Relaxed structures: amorphous Zr50B31Al19

A learned potential made each cell by melting and quenching, and DFT then relaxed it at 0 K.

A cell of the glass, with its volume free (19 Al, 31 B and 50 Zr atoms), relaxed in r2SCAN:
100
Lattice="11.8087 0 0 0 11.8087 0 0 0 11.8087" pbc="T T T"
Al 9.118 0.759 0.354
B 6.862 4.604 0.353
B 7.048 8.233 0.405
Zr 2.359 7.118 0.865
Zr 6.369 2.011 1.001
B 4.047 3.332 1.112
B 5.433 4.297 1.148
Zr 10.978 8.236 1.089
Al 10.853 3.282 1.275
Zr 0.526 0.955 1.393
B 8.437 8.261 1.381
Al 4.203 11.531 1.6
Zr 7.113 10.536 1.933
Al 10.172 10.831 2.185
Al 0.883 5.19 2.39
B 5.055 3.218 2.505
Zr 6.436 7.257 2.536
Zr 9.847 5.718 2.58
Al 3.977 8.979 2.574
Zr 7.153 4.318 2.808
Zr 3.771 5.217 2.898
Zr 1.367 10.452 2.957
Zr 8.908 1.629 3.095
Zr 3.047 2.086 3.2
B 11.181 9.158 3.533
B 1.03 0.934 3.808
Zr 1.399 7.637 3.796
Zr 8.793 8.68 3.83
Zr 5.867 0.987 3.868
Zr 11.703 2.996 3.91
B 10.865 7.48 3.912
B 5.255 3.556 4.151
B 8.08 6.183 4.238
B 8.046 11.284 4.179
B 2.183 0.115 4.634
Al 4.067 7.386 4.748
Zr 6.151 9.621 4.686
B 9.642 6.627 4.799
Zr 10.873 11.569 4.944
B 6.774 3.076 4.986
B 10.079 1.945 5.235
Zr 9.028 4.077 5.191
B 3.581 0.732 5.32
Zr 3.253 10.068 5.541
Zr 6.052 5.521 5.638
Zr 11.659 5.598 5.747
Zr 10.961 8.646 6.025
Zr 7.893 1.084 6.226
Zr 1.364 1.91 6.247
Zr 2.74 4.887 6.193
Al 8.572 10.245 6.232
Zr 4.709 2.655 6.268
Al 5.42 11.566 6.456
Al 7.415 8.036 6.58
Al 8.972 6.155 6.858
Zr 1.841 7.765 6.981
Al 4.814 7.956 7.222
Al 1.049 10.625 7.209
Zr 10.454 2.356 7.478
Al 3.271 0.483 7.565
B 0.722 4.003 7.837
B 4.972 4.463 7.922
B 11.507 7.061 7.881
Zr 7.476 3.546 7.982
B 0.966 5.761 8.053
B 11.572 8.743 8.421
Zr 10.376 10.934 8.363
Al 5.717 1.362 8.503
Zr 6.715 9.934 8.639
Zr 6.695 6.285 8.725
Zr 2.795 2.962 8.848
Zr 10.478 5.05 8.892
Zr 9.353 7.931 9.048
Zr 3.385 9.775 8.971
Zr 3.448 6.004 9.115
Al 8.535 0.958 9.371
B 0.797 9.868 9.36
B 1.144 4.736 9.468
Zr 1.514 0.376 9.69
B 3.892 0.801 9.724
B 5.084 7.949 9.694
Zr 0.885 7.336 10.031
B 6.972 2.196 10.076
B 11.11 9.236 10.114
Zr 11.44 2.512 10.293
Zr 5.253 3.638 10.477
B 6.83 8.048 10.46
B 3.464 7.967 10.598
Zr 5.993 0.125 10.858
B 3.616 11.362 10.876
Zr 8.593 9.798 11.131
Zr 8.71 3.423 11.16
Al 11.16 11.116 11.204
Zr 8.445 6.402 11.586
Zr 5.057 9.42 11.621
Al 3.326 1.614 11.724
Al 11.238 5.481 11.694
Zr 5.232 6.463 11.75
Zr 2.046 4.086 11.753
Zr 1.943 9.883 11.756

A cell of the glass, with its volume free (19 Al, 31 B and 50 Zr atoms), relaxed in r2SCAN:
100
Lattice="11.8049 0 0 0 11.8049 0 0 0 11.8049" pbc="T T T"
B 3.99 3.135 0.134
B 1.025 2.754 0.177
Zr 4.428 5.555 0.19
Zr 9.09 7.042 0.287
B 8.553 1.834 0.397
Zr 11.576 5.094 0.587
B 9.342 9.656 0.69
B 6.953 5.286 0.88
B 2.049 5.962 0.88
Al 5.321 10.12 1.031
Al 8.805 4.124 1.105
Al 11.577 9.286 1.087
Zr 1.342 0.272 1.231
B 7.854 9.084 1.241
Zr 4.531 1.078 1.33
Zr 10.835 2.138 1.393
Zr 7.671 11.526 1.394
Zr 6.236 7.409 1.612
Zr 3.223 8.284 1.72
B 3.373 10.787 1.888
Zr 2.241 3.718 2.044
B 3.137 5.935 2.177
B 6.926 9.498 2.669
Zr 5.486 4.394 2.79
B 3.013 0.09 3.098
Zr 0.78 6.854 3.056
Zr 9.216 8.493 3.08
Zr 10.61 11.2 3.089
Zr 8.257 2.106 3.174
Zr 8.302 5.539 3.342
Al 10.991 4.191 3.361
Zr 1.631 10.001 3.479
Zr 5.026 10.443 3.84
B 10.464 1.919 3.866
Al 5.645 1.553 3.993
B 11.302 8.806 4.145
Zr 0.872 1.584 4.206
Al 7.905 10.841 4.256
Zr 3.446 6.394 4.426
Zr 6.407 7.556 4.441
Al 3.583 3.486 4.763
Al 1.037 4.552 5.17
Al 6.982 3.464 5.253
B 0.607 8.426 5.282
Zr 3.37 0.651 5.383
B 8.529 7.726 5.482
Al 9.964 0.602 5.582
Zr 10.688 6.527 5.644
B 1.336 6.927 5.697
Zr 9.865 3.345 5.845
Al 0.638 10.805 5.843
Al 7.982 5.702 6.117
Zr 3.219 8.931 6.14
Zr 9.885 9.56 6.066
Zr 7.022 0.575 6.522
Zr 5.218 5.443 6.523
Zr 6.487 9.05 6.627
B 4.745 10.891 6.557
Al 4.996 2.525 6.849
B 2.487 6.543 6.934
Al 0.532 1.445 7.029
B 0.855 5.863 7.07
Zr 2.722 4.005 7.433
B 9.578 5.312 7.483
B 4.76 0.493 7.552
Zr 0.814 8.304 7.797
Zr 2.515 11.395 8.005
Al 9.526 1.524 8.176
Zr 7.288 3.58 8.161
Zr 0.065 3.8 8.192
Zr 8.561 7.519 8.201
B 9.612 3.885 8.299
Al 11.37 10.998 8.256
Al 8.567 10.622 8.398
B 1.67 6.003 8.576
Zr 3.892 7.09 8.704
Zr 5.152 10.344 8.917
B 6.164 8.113 9.041
B 8.785 5.221 9.064
B 2.727 9.243 9.094
Al 4.809 4.333 9.309
Zr 11.024 6.127 9.338
B 1.216 9.959 9.614
Zr 4.23 1.544 9.828
Zr 7.339 0.875 10.035
Zr 0.81 1.162 10.087
Zr 10.571 9.117 10.112
Zr 6.838 6.091 10.232
Zr 9.513 3.218 10.472
Zr 2.19 4.385 10.55
B 0.013 3.374 10.739
Zr 7.445 9.493 10.757
Zr 1.507 7.713 10.895
Al 4.772 8.238 11.021
B 0.58 10.499 11.111
Zr 3.05 10.677 11.117
B 5.551 11.607 11.213
Zr 10.022 11.792 11.189
Zr 6.457 3.127 11.625
B 2.619 2.15 11.792

A cell of the glass, with its volume free (19 Al, 31 B and 50 Zr atoms), relaxed in r2SCAN:
100
Lattice="11.8448 0 0 0 11.8448 0 0 0 11.8448" pbc="T T T"
B 11.215 0.049 0.133
Zr 1.981 0.779 0.245
B 5.837 1.587 0.206
Al 0.724 9.997 0.197
Al 9.222 5.498 0.327
Zr 7.253 8.874 0.549
Zr 7.837 2.905 0.585
Zr 2.55 6.365 0.634
Zr 4.852 3.725 0.826
Zr 8.695 11.687 0.892
B 4.287 1.274 0.971
Al 1.857 3.646 1.243
Zr 11.018 7.729 1.168
Zr 3.138 9.367 1.225
Al 5.422 6.528 1.34
Zr 11.099 2.374 1.447
B 7.233 5.087 1.41
B 3.683 0.017 1.822
B 10.695 5.427 1.812
B 9.415 9.483 1.815
Zr 11.41 11.023 2.492
Zr 8.118 7.111 2.656
Zr 5.827 0.936 2.824
Al 8.978 1.431 3.11
Al 1.175 8.355 3.131
B 4.613 3.071 3.184
B 10.376 6.41 3.181
Zr 3.467 5.165 3.3
Zr 5.415 8.509 3.329
Zr 2.584 1.903 3.372
Zr 9.301 4.196 3.437
Zr 0.527 5.167 3.456
Zr 7.96 10.549 3.502
Zr 6.419 4.637 3.625
Zr 3.066 10.756 3.733
B 5.44 10.872 4.283
Al 11.411 2.286 4.366
Zr 10.176 8.584 4.375
B 6.639 6.987 4.662
B 10.487 5.956 4.809
B 7.566 8.473 4.811
Al 3.067 8.073 4.993
Al 10.255 11.537 5.028
Al 0.673 9.982 5.141
B 4.681 9.594 5.247
B 6.431 9.877 5.23
B 2.309 6.125 5.345
B 6.643 11.703 5.26
Zr 4.999 2.635 5.447
Zr 7.94 1.8 5.683
Zr 4.707 5.747 5.74
Zr 8.44 6.453 5.972
Zr 1.744 3.959 6.102
Zr 0.32 7.137 6.209
Zr 1.127 0.746 6.344
Zr 4.384 11.637 6.393
Zr 10.45 4.14 6.474
B 3.144 1.903 6.716
B 3.832 9.284 6.701
Zr 8.304 10.19 6.662
Zr 5.938 8.175 6.812
Al 10.165 1.097 7.145
Zr 6.752 4.585 7.525
Al 2 9.923 7.544
Zr 11.103 10.324 7.628
Al 4.051 3.597 7.836
Zr 3.079 7.061 7.793
B 2.156 2.48 7.955
Zr 9.826 7.838 8.318
B 7.405 6.718 8.352
Zr 6.717 0.131 8.494
Al 8.69 2.784 8.462
Al 0.594 5.462 8.526
Al 4.409 10.001 8.758
Zr 0.017 2.517 8.89
B 5.727 6.764 8.857
Zr 3.187 0.711 9.103
Zr 9.444 5.373 9.296
Zr 7.131 8.948 9.55
Zr 5.951 2.629 9.844
Al 4.463 5.324 9.838
Zr 1.007 8.2 9.94
Al 0.534 11.386 9.855
Zr 9.455 0.615 10.008
B 2.29 6.112 10.077
Zr 2.551 3.544 10.226
B 10.604 7.282 10.622
Zr 4.409 8.02 10.735
Zr 6.929 5.93 10.85
B 8.911 7.458 10.833
Zr 10.024 9.694 10.838
B 2.672 10.393 10.765
B 7.509 11.004 10.75
Al 10.12 3.219 10.868
B 11.572 1.393 11.024
B 7.112 0.8 11.059
B 4.114 1.767 11.177
B 0.523 2.878 11.342
Zr 0.126 5.244 11.402
Zr 5.083 11.214 11.415

A cell of the glass, with its volume free (19 Al, 31 B and 50 Zr atoms), relaxed in r2SCAN:
100
Lattice="11.7997 0 0 0 11.7997 0 0 0 11.7997" pbc="T T T"
Zr 4.22 0.418 0.055
Al 2.088 9.971 0.149
Zr 10.247 1.505 0.348
Zr 11.174 10.175 0.269
B 4.828 2.818 0.42
Zr 7.38 2.722 0.627
Al 7.225 7.873 0.56
Zr 4.769 6.787 0.788
Zr 1.758 7.223 0.765
Al 9.857 4.329 0.855
Zr 10.31 7.224 0.907
Zr 0.709 4.201 1.005
Zr 6.863 11.64 1.533
Zr 4.46 9.472 1.684
B 5.296 1.898 1.842
Al 1.836 0.007 1.946
Zr 2.871 2.538 1.948
B 2.959 5.337 1.912
B 8.678 1.284 2.147
B 0.401 1.831 2.121
Zr 8.601 9.553 2.264
Zr 5.152 4.393 2.47
Zr 8.334 5.773 2.712
Al 6.277 7.557 3.057
Al 1.647 9.414 3.129
Zr 10.95 11.528 3.071
B 0.636 3.17 3.161
Zr 10.106 2.672 3.397
Zr 11.376 5.728 3.364
Zr 4.394 0.218 3.476
B 8.575 0.324 3.501
Zr 3.591 7.149 3.704
Zr 10.628 8.37 3.683
Zr 6.901 2.285 3.764
Zr 2.149 4.639 4.123
Al 6.056 9.876 4.108
B 7.048 11.758 4.173
B 8.026 7.97 4.3
Zr 1.404 1.405 4.619
B 9.356 4.619 4.655
Al 4.045 2.574 4.808
B 4.375 4.724 4.91
Zr 6.626 5.472 5.078
B 8.259 0.869 5.18
Zr 8.75 10.199 5.248
Al 0.476 10.371 5.525
Zr 3.443 9.632 5.927
Al 10.806 1.095 5.991
Zr 9.343 6.628 5.988
Zr 0.881 7.385 5.962
Zr 11.43 4.16 6.188
Zr 6.132 0.166 6.321
Zr 8.442 3.102 6.28
Zr 6.331 8.275 6.369
Zr 3.899 6.391 6.603
Al 5.523 3.424 6.891
Zr 2.434 3.646 6.997
Zr 3.273 0.721 7.081
B 0.886 1.838 7.128
Al 8.773 0.472 7.441
Zr 10.352 9.156 7.544
B 1.393 9.399 7.463
B 11.079 6.635 7.799
B 2.566 8.162 7.8
B 5.123 10.076 7.783
B 8.254 7.907 7.875
B 4.349 8.492 7.91
Al 7.558 10.016 8.072
Al 9.277 4.651 8.34
Al 1.316 5.893 8.292
Zr 6.724 5.966 8.306
Zr 0.538 11.475 8.388
B 9.483 6.895 8.497
B 1.694 1.849 8.704
Zr 10.742 2.212 8.864
Al 5.408 0.148 9.181
Zr 7.404 2.559 9.274
Zr 3.114 10.03 9.319
B 2.737 0.63 9.45
Zr 3.892 2.799 9.415
Zr 0.561 8.292 9.592
Zr 3.705 6.783 9.708
B 10.658 10.234 9.733
Al 1.255 3.785 9.847
Zr 5.799 9.089 10.149
Zr 8.543 11.499 10.232
B 10.925 0.059 10.317
Zr 11.001 5.627 10.271
Zr 8.995 8.5 10.26
B 1.508 5.931 10.541
B 6.16 6.767 10.549
B 9.48 3.517 10.559
B 5.629 2.168 10.835
Al 5.644 4.532 10.805
B 6.588 0.781 10.953
B 11.198 3.325 10.975
Zr 8.12 5.544 11.018
Zr 1.169 1.217 11.186
B 3.64 8.563 11.372
Al 3.212 4.618 11.671

A cell of the glass, with its volume free (19 Al, 31 B and 50 Zr atoms), relaxed in r2SCAN:
100
Lattice="11.8479 0 0 0 11.8479 0 0 0 11.8479" pbc="T T T"
Zr 0.278 3.089 0.343
Al 5.072 6.018 0.532
B 2.834 5.936 0.635
Zr 8.417 9.922 0.602
Al 10.199 0.835 0.725
B 0.569 7.974 0.727
Zr 3.373 3.676 0.809
Zr 8.111 6.447 0.774
Zr 3.175 8.295 0.836
Zr 0.397 10.432 0.793
Zr 7.413 1.067 1.004
B 1.49 5.024 1.345
B 1.496 6.73 1.437
B 4.983 1.691 1.549
Al 6.144 8.486 1.572
Zr 11.067 5.721 1.722
Zr 5.117 11.031 1.657
Zr 2.669 0.901 1.762
Zr 6.339 3.714 1.776
Al 10.428 8.326 1.86
B 2.626 10.318 2.116
Al 0.087 1.05 2.659
B 5.904 1.182 2.907
Al 5.97 6.373 2.912
Zr 9.555 2.601 3.034
Zr 3.175 5.868 3.049
Zr 10.146 10.7 2.995
Zr 1.261 8.608 3.202
B 1.294 11.084 3.175
Zr 1.011 3.599 3.39
Al 8.118 5.144 3.541
Al 4.074 2.755 3.568
B 2.96 10.896 3.725
Zr 8.099 8.091 3.764
Zr 4.428 8.73 3.997
Zr 7.591 11.522 3.982
Al 10.515 5.132 4.429
Zr 6.802 2.686 4.668
B 2.529 7.532 4.976
Zr 1.947 1.266 5.077
Zr 10.958 8.223 5.125
Zr 4.909 11.804 5.098
Zr 10.722 11.845 5.17
B 8.871 1.594 5.278
B 3.391 6.149 5.339
B 8.956 9.854 5.335
Zr 5.678 5.655 5.554
B 4.397 2.158 5.683
B 1.099 3.464 5.792
Zr 0.903 5.861 5.909
B 1.306 8.149 5.941
B 8.943 8.204 6.098
Zr 2.192 10.23 6.064
Zr 10.695 2.919 6.411
B 8.246 2.608 6.546
Zr 8.543 5.534 6.467
Zr 6.842 8.856 6.478
Zr 3.27 4.038 6.635
B 1.425 2.421 7.138
Zr 8.08 0.21 7.201
B 5.687 0.11 7.297
Zr 3.498 7.425 7.275
Al 9.979 9.954 7.334
B 0.913 4.069 7.428
Zr 6.025 2.548 7.559
Zr 0.11 0.33 7.707
Zr 3.322 0.885 7.898
Al 9.868 7.489 7.918
B 5.08 4.727 8.078
Al 6.203 6.571 8.247
B 1.528 5.502 8.296
Zr 0.757 8.252 8.36
B 2.858 9.692 8.394
Zr 5.138 9.983 8.373
Al 8.641 3.466 8.516
B 1.627 10.714 8.792
B 5.855 0.432 8.894
B 4.269 3.412 8.889
Zr 10.992 5.112 8.86
Al 8.045 9.399 9.242
Zr 1.839 3.158 9.43
Al 10.744 2.274 9.486
Al 8.475 6.18 9.802
Al 7.564 1.482 9.918
Zr 3.685 5.532 9.895
Al 3.214 8.188 9.933
Zr 9.885 11.366 10.143
B 0.483 10.048 10.161
Zr 6.375 4.346 10.306
Zr 0.858 0.548 10.462
Zr 6.035 8.048 10.675
Zr 4.705 1.669 10.804
Zr 10.468 8.147 10.782
Zr 3.075 10.728 10.831
Al 6.342 11.048 10.77
Zr 0.983 6.112 10.969
B 1.122 8.663 11.01
B 10.253 5.693 11.253
B 2.344 1.952 11.493
Zr 9.08 3.56 11.543

A cell of the glass, with its volume free (19 Al, 31 B and 50 Zr atoms), relaxed in r2SCAN:
100
Lattice="11.809 0 0 0 11.809 0 0 0 11.809" pbc="T T T"
Al 6.234 3.773 0.203
Al 10.231 0.805 0.284
Zr 1.496 5.767 0.414
Zr 10.354 7.276 0.461
Al 6.448 7.897 0.597
Zr 3.055 8.504 0.705
B 8.058 0.332 0.77
Zr 0.184 10.141 0.776
Al 3.465 3.555 0.904
B 10.3 4.538 0.98
Zr 2.293 0.852 1.054
B 6.282 5.768 1.213
Zr 5.646 1.257 1.266
Zr 8.825 9.883 1.418
Zr 0.137 2.877 1.472
B 0.634 7.744 1.543
Al 4.211 10.769 1.475
Zr 8.569 2.665 1.732
B 7.536 4.886 1.899
B 9.15 5.276 1.933
B 3.475 2.492 2.823
Zr 4.599 6.823 2.765
Zr 5.505 4.008 2.966
Zr 11.214 5.776 2.999
B 3.688 9.115 2.955
Al 7.826 0.115 3.111
Zr 6.063 9.606 3.085
Al 2.348 4.608 3.163
Zr 7.972 6.988 3.245
Al 1.936 10.537 3.177
Zr 10.841 0.15 3.269
Zr 10.654 8.789 3.436
Al 1.637 1.626 3.692
Zr 1.738 7.697 3.674
B 8.329 9.623 3.736
Zr 4.548 0.534 3.842
B 9.166 1.849 3.889
Al 11.203 2.745 4.347
Al 7.007 2.215 4.523
Zr 8.944 4.293 4.453
B 10.042 6.627 4.981
B 5.443 7.368 4.954
B 11.561 7.442 5.216
Zr 3.516 2.932 5.364
Zr 3.889 9.27 5.37
Al 2.396 11.739 5.454
Zr 0.374 5.111 5.63
Zr 3.441 5.866 5.583
Al 9.316 10.419 5.58
Al 6.628 11.41 5.604
Zr 6.44 5.25 5.743
Zr 0.318 9.929 5.704
B 8.584 6.358 5.83
Zr 7.179 8.54 5.97
Zr 9.478 1.38 6.227
B 10.749 3.332 6.429
Zr 0.856 1.822 6.809
Zr 1.492 7.671 7.036
Zr 10.009 7.915 7.199
Zr 4.331 0.518 7.297
Zr 6.618 2.239 7.433
B 7.863 6.672 7.372
Zr 4.936 7.08 7.538
Al 4.538 4.118 7.696
B 11.492 4.217 7.655
Zr 8.965 4.413 7.686
B 2.952 2.475 7.86
Al 10.86 11.104 7.905
Al 2.103 10.602 7.951
Zr 7.787 11.185 8.164
Zr 1.962 4.675 8.343
B 8.675 1.822 8.4
Zr 5.076 9.712 8.396
B 2.564 0.995 8.757
B 8.899 6.443 8.845
B 1.646 2.387 9.02
B 9.627 0.637 9.089
B 5.763 0.358 9.292
Al 6.445 4.576 9.318
Zr 11.265 5.988 9.411
Zr 7.063 7.778 9.43
Zr 10.824 2.768 9.452
Zr 0.138 8.994 9.58
Zr 2.705 7.62 9.702
Zr 4.163 2.463 10.042
B 9.424 7.585 10.014
Zr 0.654 0.437 10.108
Zr 9.528 10.303 10.37
Zr 7.721 1.765 10.536
Zr 3.511 11.115 10.467
B 4.853 8.529 10.62
B 5.477 0.745 10.868
Al 1.457 3.239 10.946
Zr 8.483 5.294 11.196
Zr 4.67 5.966 11.195
Zr 6.512 10.46 11.188
B 11.178 4.457 11.316
B 8.422 8.339 11.307
B 0.779 7.943 11.646
B 9.994 3.223 11.662
